Relaxed structures from a DFT study of CH3NH adsorbed on Si-terminated IrSi(011) (axes b < a < c)

They can include metastable forms and reference structures, such as a clean host or a free molecule. Learned potentials proposed many of the starting structures, and made any amorphous part.

A slab (CH4Ir48NSi48), relaxed in rev-vdW-DF2 with the first 48 atoms held:
102
Lattice="13.176 0 0 -5.5698 11.9409 0 0 0 25" pbc="T T F"
Si 6.923 2.416 6
Si -0.296 2.818 6
Si 2.237 5.401 6
Si 8.194 5.803 6
Si -2.449 8.386 6
Si 3.507 8.788 6
Si 6.04 11.371 6
Si -1.179 11.774 6
Ir 0.398 0.6 6.788
Ir 4.62 2.107 6.788
Ir 8.888 3.585 6.788
Ir -0.066 5.092 6.788
Ir 4.201 6.571 6.788
Ir 8.423 8.078 6.788
Ir -0.485 9.556 6.788
Ir 3.737 11.063 6.788
Ir 6.696 0.194 7.05
Ir 10.963 1.672 7.05
Ir 2.009 3.179 7.05
Ir 6.277 4.657 7.05
Ir -2.677 6.164 7.05
Ir 1.59 7.643 7.05
Ir 5.812 9.15 7.05
Ir -3.096 10.628 7.05
Si 2.703 0.961 7.837
Si 8.66 1.364 7.837
Si 11.193 3.947 7.837
Si 3.973 4.349 7.837
Si 6.506 6.932 7.837
Si -0.713 7.334 7.837
Si 1.82 9.917 7.837
Si 7.777 10.319 7.837
Si 12.434 0.724 8.916
Si 5.215 1.126 8.916
Si 7.747 3.709 8.916
Si 0.528 4.111 8.916
Si 3.061 6.694 8.916
Si 9.018 7.096 8.916
Si -1.625 9.68 8.916
Si 4.331 10.082 8.916
Ir 10.131 0.415 9.704
Ir 1.222 1.894 9.704
Ir 5.444 3.401 9.704
Ir 9.712 4.879 9.704
Ir 0.758 6.386 9.704
Ir 5.025 7.864 9.704
Ir -3.929 9.371 9.704
Ir 0.339 10.849 9.704
Ir 7.526 1.503 9.914
Ir -1.377 2.974 9.909
Ir 2.835 4.492 9.909
Ir 7.115 5.963 9.912
Ir -1.855 7.473 9.905
Ir 2.431 8.95 9.895
Ir 6.64 10.46 9.913
Ir -2.258 11.932 9.91
Si 3.514 2.274 10.741
Si -1.174 5.264 10.736
Si 4.819 5.639 10.736
Si 7.312 8.246 10.748
Si 0.132 8.621 10.72
Si -4.554 11.607 10.745
Si 9.504 2.653 10.751
Si 2.629 11.226 10.751
Si 0.111 2.147 11.881
Si 6.152 2.503 11.885
Si 8.609 5.143 11.886
Si 1.421 5.507 11.918
Si 3.929 8.132 11.875
Si -3.232 8.471 11.878
Si -0.765 11.1 11.889
Si 5.263 11.467 11.888
Ir 1.622 7.843 12.514
Ir 6.85 0.287 12.602
Ir 10.983 1.863 12.598
Ir 2.166 3.282 12.579
Ir 6.298 4.847 12.582
Ir -2.506 6.26 12.565
Ir 5.972 9.255 12.609
Ir -3.069 10.811 12.583
Ir 4.207 1.356 12.804
Ir 8.381 2.902 12.814
Ir -0.487 4.338 12.768
Ir 3.686 5.878 12.789
Ir 8.008 7.328 12.809
Ir -0.994 8.823 12.767
Ir 3.324 10.316 12.817
Ir 7.502 11.849 12.81
Si 9.103 0.658 13.411
Si 1.874 1.069 13.41
Si 4.416 3.644 13.401
Si 10.366 4.066 13.423
Si 5.665 7.034 13.414
Si 8.229 9.611 13.417
Si 0.979 9.99 13.411
Si -0.27 6.617 13.627
N 0.005 6.62 15.324
H 0.413 7.464 15.724
H -0.629 4.673 15.767
C -0.048 5.484 16.231
H 0.957 5.083 16.451
H -0.533 5.757 17.181

A slab (CH4Ir48NSi48), relaxed in rev-vdW-DF2 with the first 48 atoms held:
102
Lattice="13.176 0 0 -5.5698 11.9409 0 0 0 25" pbc="T T F"
Si 6.923 2.416 6
Si -0.296 2.818 6
Si 2.237 5.401 6
Si 8.194 5.803 6
Si -2.449 8.386 6
Si 3.507 8.788 6
Si 6.04 11.371 6
Si -1.179 11.774 6
Ir 0.398 0.6 6.788
Ir 4.62 2.107 6.788
Ir 8.888 3.585 6.788
Ir -0.066 5.092 6.788
Ir 4.201 6.571 6.788
Ir 8.423 8.078 6.788
Ir -0.485 9.556 6.788
Ir 3.737 11.063 6.788
Ir 6.696 0.194 7.05
Ir 10.963 1.672 7.05
Ir 2.009 3.179 7.05
Ir 6.277 4.657 7.05
Ir -2.677 6.164 7.05
Ir 1.59 7.643 7.05
Ir 5.812 9.15 7.05
Ir -3.096 10.628 7.05
Si 2.703 0.961 7.837
Si 8.66 1.364 7.837
Si 11.193 3.947 7.837
Si 3.973 4.349 7.837
Si 6.506 6.932 7.837
Si -0.713 7.334 7.837
Si 1.82 9.917 7.837
Si 7.777 10.319 7.837
Si 12.434 0.724 8.916
Si 5.215 1.126 8.916
Si 7.747 3.709 8.916
Si 0.528 4.111 8.916
Si 3.061 6.694 8.916
Si 9.018 7.096 8.916
Si -1.625 9.68 8.916
Si 4.331 10.082 8.916
Ir 10.131 0.415 9.704
Ir 1.222 1.894 9.704
Ir 5.444 3.401 9.704
Ir 9.712 4.879 9.704
Ir 0.758 6.386 9.704
Ir 5.025 7.864 9.704
Ir -3.929 9.371 9.704
Ir 0.339 10.849 9.704
Ir 7.521 1.497 9.91
Ir -1.378 2.971 9.909
Ir 7.13 5.966 9.899
Ir -1.855 7.469 9.908
Ir 2.422 8.942 9.903
Ir 6.639 10.455 9.911
Ir -2.264 11.93 9.911
Ir 2.872 4.542 10.018
Si 3.509 2.266 10.738
Si 9.502 2.647 10.728
Si -1.187 5.25 10.734
Si 4.878 5.655 10.713
Si 7.315 8.241 10.747
Si 0.119 8.625 10.727
Si 2.628 11.218 10.734
Si -4.554 11.599 10.737
Si 3.896 8.067 11.841
Si 0.08 2.101 11.885
Si 6.118 2.445 11.873
Si 8.571 5.086 11.876
Si 1.367 5.414 11.873
Si -3.256 8.438 11.882
Si -0.796 11.061 11.879
Si 5.233 11.404 11.881
Ir 6.246 4.806 12.539
Ir 1.565 7.768 12.543
Ir 6.838 0.237 12.574
Ir 10.948 1.807 12.567
Ir 2.124 3.198 12.596
Ir -2.551 6.218 12.573
Ir 5.942 9.184 12.586
Ir -3.104 10.771 12.581
Ir 3.577 5.783 12.717
Ir 4.181 1.301 12.783
Ir 8.346 2.839 12.777
Ir -0.531 4.287 12.798
Ir 7.992 7.274 12.8
Ir -1.023 8.818 12.787
Ir 3.295 10.243 12.791
Ir 7.462 11.79 12.78
Si 9.082 0.594 13.41
Si 1.828 1.008 13.421
Si 4.402 3.575 13.4
Si 10.312 4.003 13.412
Si -0.312 6.579 13.424
Si 8.19 9.559 13.418
Si 0.962 9.966 13.399
Si 5.698 6.958 13.457
N 4.294 6.716 14.597
H 3.752 7.585 14.701
H 4.941 5.067 15.741
C 4.281 5.939 15.847
H 3.261 5.596 16.069
H 4.649 6.564 16.677

A slab (CH4Ir48NSi48), relaxed in rev-vdW-DF2 with the first 48 atoms held:
102
Lattice="13.176 0 0 -5.5698 11.9409 0 0 0 25" pbc="T T F"
Si 6.923 2.416 6
Si -0.296 2.818 6
Si 2.237 5.401 6
Si 8.194 5.803 6
Si -2.449 8.386 6
Si 3.507 8.788 6
Si 6.04 11.371 6
Si -1.179 11.774 6
Ir 0.398 0.6 6.788
Ir 4.62 2.107 6.788
Ir 8.888 3.585 6.788
Ir -0.066 5.092 6.788
Ir 4.201 6.571 6.788
Ir 8.423 8.078 6.788
Ir -0.485 9.556 6.788
Ir 3.737 11.063 6.788
Ir 6.696 0.194 7.05
Ir 10.963 1.672 7.05
Ir 2.009 3.179 7.05
Ir 6.277 4.657 7.05
Ir -2.677 6.164 7.05
Ir 1.59 7.643 7.05
Ir 5.812 9.15 7.05
Ir -3.096 10.628 7.05
Si 2.703 0.961 7.837
Si 8.66 1.364 7.837
Si 11.193 3.947 7.837
Si 3.973 4.349 7.837
Si 6.506 6.932 7.837
Si -0.713 7.334 7.837
Si 1.82 9.917 7.837
Si 7.777 10.319 7.837
Si 12.434 0.724 8.916
Si 5.215 1.126 8.916
Si 7.747 3.709 8.916
Si 0.528 4.111 8.916
Si 3.061 6.694 8.916
Si 9.018 7.096 8.916
Si -1.625 9.68 8.916
Si 4.331 10.082 8.916
Ir 10.131 0.415 9.704
Ir 1.222 1.894 9.704
Ir 5.444 3.401 9.704
Ir 9.712 4.879 9.704
Ir 0.758 6.386 9.704
Ir 5.025 7.864 9.704
Ir -3.929 9.371 9.704
Ir 0.339 10.849 9.704
Ir 7.525 1.5 9.911
Ir 2.834 4.485 9.903
Ir 7.11 5.957 9.91
Ir -1.853 7.49 9.9
Ir 2.424 8.943 9.909
Ir 6.636 10.457 9.908
Ir -2.262 11.924 9.908
Ir -1.347 3.024 10.007
Si 3.522 2.262 10.722
Si 9.506 2.641 10.747
Si -1.175 5.312 10.716
Si 4.813 5.632 10.727
Si 7.312 8.24 10.726
Si 0.136 8.616 10.742
Si 2.624 11.224 10.736
Si -4.558 11.595 10.736
Si 0.079 2.05 11.881
Si 6.12 2.46 11.877
Si 8.562 5.081 11.873
Si 1.403 5.445 11.86
Si 3.877 8.075 11.878
Si -3.262 8.427 11.871
Si -0.79 11.065 11.88
Si 5.232 11.42 11.887
Ir 2.142 3.209 12.527
Ir -2.539 6.201 12.526
Ir 6.828 0.246 12.582
Ir 10.934 1.79 12.622
Ir 6.256 4.805 12.569
Ir 1.565 7.776 12.588
Ir 5.939 9.198 12.565
Ir -3.101 10.766 12.57
Ir -0.524 4.209 12.726
Ir 4.181 1.306 12.782
Ir 8.343 2.848 12.787
Ir 3.645 5.826 12.777
Ir 7.974 7.273 12.772
Ir -1.035 8.822 12.786
Ir 3.286 10.257 12.78
Ir 7.471 11.785 12.801
Si 9.07 0.592 13.423
Si 1.852 1.009 13.418
Si 4.384 3.59 13.39
Si 10.308 4.016 13.423
Si 5.63 6.99 13.402
Si 8.197 9.548 13.409
Si 0.953 9.967 13.418
Si -0.344 6.617 13.461
N -0.169 5.337 14.723
H 1.917 5.345 15.025
H -1.043 5.184 15.235
C 1.003 5.099 15.58
H 1.044 4.041 15.876
H 0.947 5.737 16.477

A slab (CH4Ir48NSi48), relaxed in rev-vdW-DF2 with the first 48 atoms held:
102
Lattice="13.176 0 0 -5.5698 11.9409 0 0 0 25" pbc="T T F"
Si 6.923 2.416 6
Si -0.296 2.818 6
Si 2.237 5.401 6
Si 8.194 5.803 6
Si -2.449 8.386 6
Si 3.507 8.788 6
Si 6.04 11.371 6
Si -1.179 11.774 6
Ir 0.398 0.6 6.788
Ir 4.62 2.107 6.788
Ir 8.888 3.585 6.788
Ir -0.066 5.092 6.788
Ir 4.201 6.571 6.788
Ir 8.423 8.078 6.788
Ir -0.485 9.556 6.788
Ir 3.737 11.063 6.788
Ir 6.696 0.194 7.05
Ir 10.963 1.672 7.05
Ir 2.009 3.179 7.05
Ir 6.277 4.657 7.05
Ir -2.677 6.164 7.05
Ir 1.59 7.643 7.05
Ir 5.812 9.15 7.05
Ir -3.096 10.628 7.05
Si 2.703 0.961 7.837
Si 8.66 1.364 7.837
Si 11.193 3.947 7.837
Si 3.973 4.349 7.837
Si 6.506 6.932 7.837
Si -0.713 7.334 7.837
Si 1.82 9.917 7.837
Si 7.777 10.319 7.837
Si 12.434 0.724 8.916
Si 5.215 1.126 8.916
Si 7.747 3.709 8.916
Si 0.528 4.111 8.916
Si 3.061 6.694 8.916
Si 9.018 7.096 8.916
Si -1.625 9.68 8.916
Si 4.331 10.082 8.916
Ir 10.131 0.415 9.704
Ir 1.222 1.894 9.704
Ir 5.444 3.401 9.704
Ir 9.712 4.879 9.704
Ir 0.758 6.386 9.704
Ir 5.025 7.864 9.704
Ir -3.929 9.371 9.704
Ir 0.339 10.849 9.704
Ir 7.523 1.508 9.908
Ir -1.375 2.978 9.912
Ir 2.831 4.487 9.906
Ir 7.116 5.962 9.896
Ir -1.849 7.475 9.912
Ir 2.428 8.946 9.91
Ir 6.642 10.46 9.912
Ir -2.263 11.926 9.907
Si 3.516 2.277 10.736
Si 9.504 2.654 10.739
Si -1.177 5.26 10.745
Si 4.821 5.632 10.724
Si 7.316 8.241 10.745
Si 0.132 8.622 10.745
Si 2.633 11.229 10.738
Si -4.556 11.608 10.753
Si 0.122 2.156 11.887
Si 6.104 2.521 11.919
Si 8.606 5.14 11.877
Si 1.454 5.486 11.876
Si 3.917 8.116 11.885
Si -3.229 8.48 11.886
Si -0.775 11.102 11.881
Si 5.27 11.461 11.884
Ir 6.298 4.851 12.536
Ir 6.855 0.294 12.57
Ir 10.985 1.863 12.584
Ir 2.189 3.277 12.566
Ir -2.521 6.266 12.601
Ir 1.613 7.828 12.586
Ir 5.967 9.244 12.593
Ir -3.08 10.815 12.602
Ir 4.2 1.344 12.762
Ir 8.369 2.891 12.796
Ir -0.481 4.342 12.805
Ir 3.689 5.848 12.766
Ir 8.007 7.327 12.809
Ir -0.991 8.863 12.81
Ir 3.324 10.311 12.802
Ir 7.5 11.861 12.818
Si 9.103 0.657 13.402
Si 1.884 1.081 13.427
Si 10.35 4.048 13.413
Si -0.265 6.624 13.414
Si 5.663 7.008 13.404
Si 8.215 9.609 13.409
Si 0.99 10.025 13.409
Si 4.426 3.642 13.634
N 4.548 3.542 15.348
H 6.068 4.943 15.679
H 3.97 2.833 15.799
C 5.535 4.153 16.225
H 6.291 3.422 16.563
H 5.058 4.599 17.112

A slab (CH4Ir48NSi48), relaxed in rev-vdW-DF2 with the first 48 atoms held:
102
Lattice="13.176 0 0 -5.5698 11.9409 0 0 0 25" pbc="T T F"
Si 6.923 2.416 6
Si -0.296 2.818 6
Si 2.237 5.401 6
Si 8.194 5.803 6
Si -2.449 8.386 6
Si 3.507 8.788 6
Si 6.04 11.371 6
Si -1.179 11.774 6
Ir 0.398 0.6 6.788
Ir 4.62 2.107 6.788
Ir 8.888 3.585 6.788
Ir -0.066 5.092 6.788
Ir 4.201 6.571 6.788
Ir 8.423 8.078 6.788
Ir -0.485 9.556 6.788
Ir 3.737 11.063 6.788
Ir 6.696 0.194 7.05
Ir 10.963 1.672 7.05
Ir 2.009 3.179 7.05
Ir 6.277 4.657 7.05
Ir -2.677 6.164 7.05
Ir 1.59 7.643 7.05
Ir 5.812 9.15 7.05
Ir -3.096 10.628 7.05
Si 2.703 0.961 7.837
Si 8.66 1.364 7.837
Si 11.193 3.947 7.837
Si 3.973 4.349 7.837
Si 6.506 6.932 7.837
Si -0.713 7.334 7.837
Si 1.82 9.917 7.837
Si 7.777 10.319 7.837
Si 12.434 0.724 8.916
Si 5.215 1.126 8.916
Si 7.747 3.709 8.916
Si 0.528 4.111 8.916
Si 3.061 6.694 8.916
Si 9.018 7.096 8.916
Si -1.625 9.68 8.916
Si 4.331 10.082 8.916
Ir 10.131 0.415 9.704
Ir 1.222 1.894 9.704
Ir 5.444 3.401 9.704
Ir 9.712 4.879 9.704
Ir 0.758 6.386 9.704
Ir 5.025 7.864 9.704
Ir -3.929 9.371 9.704
Ir 0.339 10.849 9.704
Ir 7.525 1.504 9.912
Ir -1.379 2.971 9.907
Ir 2.836 4.493 9.908
Ir 7.115 5.963 9.912
Ir -1.855 7.473 9.906
Ir 2.43 8.947 9.896
Ir 6.64 10.461 9.912
Ir -2.259 11.931 9.91
Si 3.516 2.274 10.738
Si -1.17 5.262 10.736
Si 4.817 5.639 10.739
Si 7.313 8.245 10.745
Si 0.135 8.617 10.724
Si 2.63 11.226 10.745
Si -4.554 11.607 10.745
Si 9.504 2.652 10.753
Si 0.108 2.146 11.881
Si 6.153 2.505 11.884
Si 8.612 5.141 11.887
Si 1.418 5.506 11.919
Si 3.92 8.125 11.877
Si -3.233 8.471 11.876
Si -0.769 11.101 11.886
Si 5.261 11.465 11.886
Ir 1.611 7.836 12.535
Ir 6.85 0.288 12.593
Ir 10.98 1.859 12.602
Ir 2.169 3.279 12.57
Ir 6.298 4.848 12.584
Ir -2.498 6.262 12.565
Ir 5.969 9.251 12.601
Ir -3.074 10.813 12.585
Ir 4.207 1.355 12.802
Ir 8.384 2.905 12.818
Ir -0.486 4.33 12.762
Ir 3.683 5.876 12.796
Ir 8.008 7.327 12.805
Ir -0.998 8.833 12.766
Ir 3.321 10.312 12.809
Ir 7.499 11.848 12.81
Si 9.099 0.653 13.409
Si 1.873 1.069 13.409
Si 4.417 3.642 13.402
Si 10.374 4.066 13.427
Si 5.664 7.034 13.413
Si 8.225 9.609 13.414
Si 0.976 9.993 13.403
Si -0.26 6.627 13.634
N -0.142 6.529 15.348
H 1.382 7.926 15.678
H -0.722 5.821 15.799
C 0.839 7.145 16.229
H 1.586 6.414 16.584
H 0.354 7.605 17.104
